Relaxed crystal structures

Ca3InP3 (Pnma), relaxed in r2SCAN+rVV10:
{"group": "Pnma", "cell": {"a": 12.005, "b": 4.137, "c": 13.431}, "sites": [["Ca", "4c", 0.0654, 0.25, 0.1023], ["Ca", "4c", 0.2692, 0.25, 0.289], ["Ca", "4c", 0.3458, 0.25, 0.0042], ["In", "4c", 0.0516, 0.25, 0.6999], ["P", "4c", 0.0505, 0.25, 0.3672], ["P", "4c", 0.1043, 0.25, 0.8871], ["P", "4c", 0.2541, 0.25, 0.6283]]}
